Relaxed surfaces of LiGaTe2 (I-42d)

Miller indices refer to the conventional cell with roughly a = 6.3 Å, c = 11.7 Å. A slab's termination, or an adsorbate's site, needn't be the most stable one. Unless it was free, the lattice is the bulk crystal's, which may come from another functional.

A (001) slab (6 Ga, 6 Li and 12 Te atoms), relaxed in r2SCAN+rVV10:
24
Lattice="6.3341 0 0 0 6.3341 0 0 0 31.8925" pbc="T T F"
Te 1.359 4.159 6.886
Li 0.343 6.264 8.221
Ga 2.71 3.627 8.837
Te 4.699 4.87 9.959
Te 1.716 1.549 10.06
Li 6.303 3.168 11.461
Ga 3.238 0.032 11.57
Te 4.792 1.52 13.047
Te 1.61 4.84 12.969
Ga 0.061 0.005 14.472
Li 3.192 3.2 14.487
Te 1.549 1.584 15.946
Te 4.911 4.751 15.946
Ga 0.061 3.162 17.421
Li 3.192 6.301 17.405
Te 4.792 1.647 18.845
Te 1.61 4.661 18.923
Ga 3.238 3.135 20.322
Li 6.303 6.333 20.432
Te 1.716 1.618 21.833
Te 4.699 4.631 21.934
Ga 2.71 5.874 23.056
Li 0.343 3.237 23.672
Te 1.359 5.342 25.006

A (110) slab (10 Ga, 10 Li and 20 Te atoms), relaxed in r2SCAN+rVV10 with the first 16 atoms held:
40
Lattice="7.3895 0 0 -1.9602 7.1248 0 0 0 34.5523" pbc="T T F"
Te 3.842 2.617 13.848
Ga 3.695 0 13.917
Li -0.98 3.562 13.917
Te -0.75 6.289 13.986
Te 2.945 6.289 16.088
Ga 0 0 16.156
Te 0.147 2.617 16.225
Li 2.715 3.562 16.156
Te -0.833 6.18 18.327
Li 3.695 0 18.396
Ga -0.98 3.562 18.396
Te 3.925 2.726 18.465
Li 0 0 20.635
Te 0.23 2.726 20.567
Ga 2.715 3.562 20.635
Te 2.862 6.18 20.704
Te 2.864 6.375 6.756
Te -0.01 2.683 7.194
Li 2.589 3.768 7.452
Ga 6.898 0.183 7.714
Li 1.847 7.062 9.224
Ga -0.993 3.611 9.431
Te -0.792 6.24 9.378
Te 3.939 2.7 9.545
Te 0.217 2.75 11.601
Li 7.377 0.018 11.702
Ga 2.707 3.566 11.69
Te 2.835 6.186 11.714
Te 3.815 2.623 22.838
Ga 3.687 0.003 22.863
Li 6.397 3.58 22.85
Te -0.763 6.312 22.951
Te 2.959 6.262 25.007
Ga -0.013 0.049 25.121
Te 0.188 2.678 25.175
Li 2.827 3.5 25.328
Ga 5.918 3.746 26.838
Li 3.569 0.206 27.1
Te -0.99 6.246 27.359
Te 3.844 2.812 27.796
